Relaxed structures from a DFT study of an O vacancy near the interface of nitrided SiO2 on the polar faces of 4H-SiC

They can include metastable forms and reference structures, such as a clean host or a free molecule. Learned potentials proposed many of the starting structures, and made any amorphous part.

A periodic cell (C166H6N26O123Si244, charge +1, net moment 1 μB), relaxed in HSE06:
565
Lattice="10.6704 11.089 0 -11.524 11.089 0 -0.4669 -0.38 26.8402" pbc="T T T"
C -3.533 11.782 0.578
C 7.575 11.781 0.567
C 3.304 7.288 0.71
C 0.217 7.937 0.687
C -9.47 13.146 0.721
C 1.613 13.15 0.734
C 2.877 18.38 0.711
C -0.204 19.026 0.693
C -0.948 2.929 0.818
C -4.747 6.512 0.771
C -1.388 14.024 0.821
C -5.171 17.605 0.768
C 1.227 5.054 0.884
N -2.716 8.781 0.913
N 8.385 8.781 0.915
N -5.682 9.56 0.897
N 5.416 9.561 0.896
N -0.546 10.966 0.921
N 4.589 12.461 0.948
C 0.796 16.143 0.883
N -0.966 22.053 0.918
N -1.84 5.819 1.03
N -8.636 10.243 0.963
N 2.458 10.245 0.965
N -6.506 12.462 0.952
N -4.421 14.692 0.997
N 6.681 14.69 0.99
N -7.32 15.37 0.999
N 3.777 15.368 0.997
N -2.267 16.909 1.034
Si -6.059 7.85 1.312
Si 5.039 7.851 1.311
Si 2.001 8.545 1.347
Si -1.043 9.281 1.31
Si -3.987 10 1.284
Si 7.114 10.001 1.28
Si -1.787 12.218 1.332
Si 9.317 12.215 1.331
Si -1.466 20.37 1.311
Si 0.783 3.326 1.441
Si -2.309 4.129 1.447
Si 2.956 5.514 1.446
Si -3.041 7.071 1.427
Si -6.949 10.753 1.387
Si 4.148 10.753 1.387
Si -9.933 11.41 1.374
Si 1.158 11.409 1.378
Si -4.835 12.988 1.379
Si 6.265 12.985 1.369
Si -7.75 13.675 1.389
Si 3.343 13.674 1.386
Si 0.345 14.419 1.445
Si 2.528 16.602 1.441
Si -3.467 18.162 1.429
Si 1.576 19.634 1.352
Si -0.152 6.244 1.483
Si -2.742 15.222 1.455
Si -5.672 15.865 1.455
Si 5.426 15.86 1.454
Si -0.579 17.334 1.486
C -6.098 7.769 3.219
C 4.999 7.77 3.22
C 1.997 8.492 3.242
C -0.965 9.233 3.222
C -3.964 10.024 3.206
C 7.135 10.025 3.204
C -1.836 12.219 3.231
C 9.264 12.217 3.231
C 1.571 19.583 3.245
C -1.391 20.323 3.223
C 0.755 3.329 3.307
C -2.259 4.082 3.312
C 2.888 5.562 3.312
C -0.114 6.284 3.332
C -3.113 7.052 3.297
C -6.95 10.73 3.27
C 4.147 10.729 3.269
C -9.938 11.467 3.263
C 1.156 11.465 3.264
C -4.809 12.943 3.264
C 6.29 12.94 3.257
C -7.804 13.679 3.28
C 3.292 13.676 3.276
C 0.323 14.42 3.309
C -2.689 15.174 3.319
C -5.663 15.917 3.32
C 5.435 15.913 3.317
C 2.461 16.651 3.307
C -0.542 17.374 3.335
C -3.54 18.144 3.3
Si 0.306 1.602 3.897
Si 2.459 3.828 3.928
Si -0.544 4.556 3.932
Si -3.535 5.323 3.932
Si 4.587 6.061 3.922
Si 1.595 6.783 3.921
Si -1.403 7.534 3.916
Si -4.394 8.293 3.875
Si 6.703 8.295 3.877
Si -7.384 9.003 3.878
Si 3.713 9.002 3.878
Si 0.726 9.734 3.882
Si -2.254 10.482 3.856
Si 8.844 10.482 3.858
Si -5.244 11.227 3.893
Si 5.854 11.225 3.892
Si -8.232 11.957 3.906
Si 2.864 11.955 3.904
Si -0.123 12.691 3.896
Si -3.113 13.439 3.904
Si 7.986 13.437 3.901
Si -6.093 14.179 3.914
Si 5.005 14.174 3.909
Si 2.031 14.916 3.923
Si -0.973 15.648 3.934
Si -3.964 16.416 3.937
Si 4.161 17.148 3.916
Si 1.168 17.873 3.919
Si -1.83 18.625 3.919
Si 0.3 20.826 3.884
C 0.301 1.606 5.787
C 2.447 3.834 5.81
C -0.548 4.565 5.81
C -3.54 5.32 5.81
C 4.579 6.062 5.807
C 1.587 6.788 5.809
C -1.409 7.533 5.801
C -4.403 8.279 5.779
C 6.693 8.28 5.783
C -7.387 9.002 5.782
C 3.709 9 5.784
C 0.727 9.732 5.779
C -2.261 10.476 5.76
C 8.836 10.477 5.763
C -5.249 11.226 5.791
C 5.848 11.223 5.791
C -8.234 11.963 5.798
C 2.863 11.959 5.795
C -0.127 12.694 5.785
C -3.113 13.438 5.793
C 7.985 13.436 5.792
C -6.092 14.183 5.801
C 5.006 14.178 5.795
C 2.021 14.921 5.804
C -0.976 15.657 5.811
C -3.969 16.413 5.815
C 4.154 17.149 5.801
C 1.161 17.878 5.807
C -1.837 18.625 5.803
C 0.3 20.825 5.781
Si 0.736 3.334 6.415
Si -2.264 4.08 6.409
Si 2.875 5.562 6.425
Si -0.129 6.3 6.414
Si -3.12 7.045 6.419
Si -6.104 7.781 6.419
Si 4.992 7.782 6.427
Si 2.007 8.51 6.427
Si -0.98 9.254 6.411
Si -3.97 9.996 6.406
Si 7.128 9.996 6.411
Si -6.957 10.728 6.415
Si 4.14 10.725 6.416
Si -9.943 11.458 6.402
Si 1.154 11.455 6.397
Si -1.835 12.196 6.393
Si 9.263 12.196 6.397
Si -4.818 12.948 6.419
Si 6.28 12.945 6.418
Si -7.797 13.69 6.418
Si 3.3 13.686 6.411
Si 0.309 14.422 6.408
Si -2.692 15.173 6.41
Si -5.674 15.913 6.431
Si 5.424 15.908 6.422
Si 2.449 16.65 6.416
Si -0.555 17.392 6.413
Si -3.547 18.138 6.425
Si 1.58 19.601 6.425
Si -1.407 20.346 6.415
C -1.411 1.103 8.275
C 0.732 3.338 8.299
C -2.274 4.086 8.282
C -5.255 4.817 8.31
C 2.873 5.564 8.307
C -0.138 6.306 8.292
C -3.122 7.04 8.311
C -6.11 7.775 8.309
C 4.985 7.776 8.32
C -9.096 8.511 8.322
C 2 8.509 8.326
C -0.984 9.257 8.304
C -3.977 9.993 8.299
C 7.122 9.992 8.305
C -6.963 10.728 8.312
C 4.134 10.723 8.313
C -9.944 11.455 8.283
C 1.152 11.45 8.276
C -1.84 12.192 8.27
C 6.275 12.948 8.307
C -4.824 12.953 8.308
C -7.796 13.696 8.298
C 3.301 13.689 8.289
C 0.305 14.426 8.289
C -2.702 15.18 8.281
C -5.683 15.913 8.32
C 2.447 16.65 8.294
C -0.564 17.398 8.289
C -3.549 18.134 8.318
C -1.409 20.35 8.309
Si -1.009 2.835 8.866
Si -3.972 3.589 8.932
Si 1.159 5.097 8.897
Si -1.835 5.801 8.93
Si -4.833 6.542 8.937
Si 0.286 8.018 8.947
Si -2.693 8.768 8.927
Si 8.408 8.772 8.939
Si -5.685 9.492 8.938
Si 5.415 9.493 8.948
Si -11.645 10.984 8.934
Si -0.55 10.981 8.923
Si -3.545 11.718 8.923
Si 7.556 11.715 8.931
Si -6.533 12.457 8.936
Si 4.565 12.451 8.934
Si -9.494 13.169 8.889
Si 1.601 13.165 8.876
Si -1.437 13.927 8.855
Si -4.399 14.685 8.934
Si 3.711 15.413 8.943
Si 0.733 16.186 8.885
Si -2.26 16.896 8.931
Si -0.139 19.111 8.949
Si 6.266 6.549 8.953
Si -7.815 7.277 8.952
Si 3.281 7.28 8.967
Si -8.674 10.235 8.95
Si 2.423 10.233 8.951
Si -7.386 15.42 8.958
C -1.019 2.834 10.716
C 1.605 13.154 10.735
C -1.448 13.927 10.702
C 0.733 16.199 10.746
C -3.969 3.591 10.826
C 1.156 5.112 10.763
C -1.837 5.797 10.835
C -4.836 6.538 10.832
C -2.699 8.775 10.819
C 8.408 8.78 10.832
C -5.698 9.481 10.838
C 5.404 9.482 10.85
C -11.64 10.994 10.839
C -0.55 10.989 10.827
C -3.548 11.724 10.819
C 7.555 11.719 10.827
C -6.543 12.461 10.83
C 4.555 12.45 10.827
C -9.486 13.161 10.751
C -4.396 14.694 10.828
C -2.258 16.895 10.833
C 6.264 6.551 10.853
C -7.827 7.267 10.859
C 3.265 7.276 10.883
C 0.266 8.015 10.857
C -8.684 10.231 10.86
C 2.409 10.228 10.863
C -7.388 15.427 10.873
C 3.708 15.412 10.851
C -0.155 19.108 10.857
Si 0.723 3.337 11.148
Si 0.296 14.426 11.128
Si -1.398 1.143 11.434
Si -2.243 4.057 11.433
Si -3.124 7.043 11.418
Si -0.997 9.275 11.447
Si -3.994 9.999 11.428
Si 7.111 9.998 11.449
Si -6.97 10.729 11.445
Si -1.827 12.236 11.41
Si -4.835 12.968 11.424
Si 6.264 12.954 11.429
Si 3.262 13.682 11.445
Si -2.665 15.159 11.422
Si -3.54 18.141 11.438
Si -5.246 4.813 11.468
Si 2.83 5.549 11.513
Si -0.136 6.277 11.491
Si -6.124 7.745 11.483
Si 4.972 7.757 11.511
Si -9.12 8.496 11.477
Si 1.964 8.502 11.492
Si 4.127 10.723 11.454
Si -9.943 11.488 11.497
Si 1.147 11.485 11.484
Si -7.83 13.696 11.465
Si -5.667 15.918 11.488
Si 2.411 16.627 11.488
Si -0.552 17.369 11.485
Si -1.413 20.372 11.47
C 0.722 3.336 12.873
C 0.295 14.422 12.851
C -1.383 1.171 13.336
C -3.129 7.052 13.283
C -4.009 10.011 13.315
C 7.099 10.006 13.333
C -6.975 10.718 13.332
C 4.116 10.708 13.343
C -1.813 12.264 13.309
C -4.851 12.983 13.295
C 6.243 12.958 13.297
C 3.236 13.688 13.349
C -2.625 15.147 13.336
C -3.531 18.154 13.304
C -2.212 4.04 13.353
C -5.21 4.812 13.383
C -6.144 7.712 13.408
C 4.944 7.732 13.448
C -9.136 8.489 13.362
C 1.925 8.503 13.39
C -1.019 9.304 13.354
C -7.849 13.713 13.377
C -5.625 15.93 13.409
C 2.392 16.587 13.434
C -0.556 17.346 13.443
C -1.42 20.406 13.379
C 2.801 5.521 13.473
C -0.156 6.259 13.461
C -9.943 11.515 13.485
C 1.136 11.511 13.47
Si 0.342 1.843 13.892
Si -2.712 2.346 13.927
Si 2.191 3.745 13.899
Si -0.397 4.381 13.895
Si -3.457 5.318 13.899
Si -1.464 7.581 13.934
Si -4.422 8.264 13.945
Si -7.421 8.987 13.907
Si 3.646 8.997 13.945
Si -2.311 10.552 13.878
Si 8.791 10.552 13.939
Si 5.812 11.238 13.931
Si -5.289 11.257 13.906
Si -0.085 12.936 13.869
Si -3.126 13.462 13.883
Si 1.771 14.82 13.87
Si -0.806 15.477 13.881
Si -3.854 16.428 13.923
Si 6.691 8.269 13.976
Si 0.657 9.773 14.043
Si -8.201 11.984 13.996
Si 2.881 11.969 13.986
Si -6.113 14.224 13.988
Si 4.969 14.186 13.956
Si -1.847 18.678 13.953
Si -6.549 5.945 14.062
Si 4.543 5.967 14.086
Si 1.53 6.763 14.109
Si -10.386 9.752 14.051
Si 1.142 17.831 14.084
C 0.705 3.307 15.19
C 0.292 14.381 15.165
H -4.406 8.274 15.427
O -3.164 5.448 15.512
H 6.724 8.268 15.456
O -7.597 8.969 15.53
O -2.531 10.719 15.531
O -3.127 13.294 15.536
O -3.502 16.533 15.528
O -2.747 2.166 15.567
O 3.382 9.015 15.568
O 8.532 10.725 15.572
O 3.167 12.017 15.615
O -7.885 12.056 15.619
O 4.57 5.674 15.731
N -1.704 7.808 15.658
N -5.226 11.506 15.655
N 5.848 11.462 15.678
N 4.892 14.119 15.703
O 4.163 16.726 15.711
N -1.988 18.867 15.669
N 0.58 9.525 15.824
N -6.142 14.188 15.752
N 0.315 20.54 15.793
N 1.53 6.916 15.901
N 1.243 17.92 15.864
Si -3.603 11.852 16.08
Si 7.466 11.813 16.191
H 0.684 3.281 16.277
Si -8.956 8.484 16.268
Si 2.015 8.563 16.304
Si 4.591 12.499 16.27
Si -6.475 12.555 16.281
H 0.275 14.355 16.252
Si -2.205 6.348 16.433
Si -2.465 17.396 16.419
Si -0.777 8.833 16.65
Si 4.577 15.48 16.694
O -1.083 16.541 16.693
Si -1.023 19.88 16.688
O -0.812 5.543 16.769
Si -6.463 15.577 16.752
Si 0.516 6.393 17.213
Si 0.237 17.383 17.188
O -4.849 4.832 17.644
O -3.049 6.784 17.721
O -3.503 11.77 17.68
O -5.308 16.215 17.71
O -0.357 18.806 17.722
O -0.123 7.834 17.759
O -8.503 8.553 17.793
O 2.402 8.67 17.842
O 7.456 11.892 17.774
O 3.471 14.982 17.818
O -3.198 17.809 17.763
O -1.711 20.817 17.812
O -6.607 12.574 17.897
O 4.447 12.568 17.89
O -7.527 15.015 17.88
O -1.711 9.683 17.956
Si -4.219 6.007 18.527
Si -3.283 10.443 18.509
O 1.149 5.781 18.586
O 0.794 16.804 18.62
Si -4.51 17.336 18.554
O -4.551 9.517 18.652
O 0.398 0.648 18.82
O 6.128 7.578 18.778
O 0.06 11.419 18.758
Si -7.431 13.671 18.793
Si 3.583 13.655 18.756
O -5.38 7.056 18.905
O 2.105 13.035 19.022
O -8.919 13.131 19.104
Si -1.428 21.576 19.204
Si -8.513 8.934 19.34
Si 7.248 11.419 19.294
Si 2.527 8.853 19.423
O 6.124 10.242 19.387
Si -0.991 10.398 19.396
O -8.894 10.49 19.489
Si -5.447 8.494 19.605
Si -9.733 11.865 19.643
O 2.28 10.424 19.731
Si 1.397 11.764 19.66
O -3.496 5.485 19.846
Si 5.633 8.735 19.785
O -6.972 8.885 19.838
O -2.468 10.894 19.82
O 8.67 10.876 19.787
O 4.033 8.593 19.882
O -3.895 16.733 19.916
Si 0.369 17.545 20.041
Si 0.731 6.381 20.067
O 1.457 7.851 20.126
O 1.183 18.97 20.098
O -0.895 6.159 20.165
O 7.023 12.767 20.155
O -6.685 13.869 20.206
O 4.231 13.891 20.209
O -1.269 17.463 20.174
O -0.727 20.891 20.533
O -0.362 9.726 20.713
Si -2.187 5.367 20.778
Si -2.573 16.765 20.859
O -2.018 3.757 20.961
O -4.707 8.497 21.02
O 6.2 8.37 21.245
O -10.132 11.975 21.221
O 0.85 11.982 21.179
O -2.3 15.22 21.311
Si -3.122 2.627 21.369
O 1.274 5.653 21.4
O 0.854 16.796 21.395
Si -3.29 13.927 21.466
Si -6.211 13.696 21.74
Si 4.744 13.722 21.734
Si -10.867 10.649 21.837
Si 0.251 10.666 21.943
O -4.787 14.455 21.888
O 6.185 14.455 21.874
O -5.916 12.151 22.132
O -2.535 6.052 22.182
O -3.397 10.426 22.193
O 7.6 10.354 22.173
O 5.021 12.184 22.168
O -2.972 17.602 22.17
Si -4.408 9.203 22.433
O -2.451 1.744 22.544
Si 6.564 9.192 22.572
O -2.719 12.929 22.631
O -0.572 -0.056 22.784
O -9.797 9.897 22.792
O 1.381 9.951 22.828
O -7.363 14.189 22.753
O 3.613 14.243 22.75
O -0.939 11.054 22.914
Si 1.367 5.753 23.012
Si 8.551 11.328 23.03
Si 0.907 16.882 23.003
O -5.731 9.776 23.145
Si -2.491 11.396 23.098
O 5.259 9.845 23.242
O -3.729 8.11 23.357
O 1.979 4.353 23.483
Si -3.338 6.563 23.465
O 2.347 6.944 23.476
Si -6.167 11.291 23.482
O 1.457 15.469 23.52
Si -3.779 17.802 23.535
O 1.926 18.034 23.48
O 7.228 8.224 23.641
Si 4.874 11.369 23.556
O -4.667 5.673 23.694
O -5.044 16.799 23.683
O -0.497 17.175 23.737
O -0.037 6.028 23.751
O -7.739 11.302 23.759
O 3.329 11.385 23.946
Si 3.307 3.631 24.015
Si 2.793 14.757 24.038
Si -8.996 10.371 24.125
Si 2.109 10.388 24.221
O 8.206 11.033 24.597
O -2.875 11.055 24.642
O -6.476 7.307 24.673
O 4.617 7.291 24.659
O 4.292 4.652 24.785
Si -5.775 5.856 24.846
Si 5.357 5.858 24.831
O -2.403 6.537 24.758
Si -8.064 7.545 24.805
Si 3.034 7.528 24.807
O -5.35 11.877 24.772
O 5.762 11.964 24.785
O 3.799 15.765 24.802
O -2.83 17.657 24.805
O -8.444 9.091 24.919
O 2.649 9.074 24.955
O -8.803 13.618 25.048
Si -0.936 6.023 25.101
O -9.933 11.245 25.098
O 2.222 13.641 25.063
Si -1.364 17.126 25.105
O 0.009 2.18 25.225
O 1.11 11.228 25.159
O -0.47 13.248 25.234
O -2.765 2.32 25.355
O -3.248 13.423 25.38
O -1.119 4.457 25.495
Si 7.214 11.925 25.533
O -1.554 15.55 25.476
Si -3.913 11.921 25.552
Si 1.489 1.665 25.678
Si 1.012 12.756 25.701
Si -1.321 2.891 25.842
Si -1.787 13.99 25.843
O 2.579 6.718 26.141
O -0.276 7.123 26.132
O 2.147 17.832 26.142
O -0.683 18.207 26.142
O -4.962 5.882 26.231
O -5.374 16.987 26.229
H 0.803 4.68 26.636
H 0.365 15.766 26.634
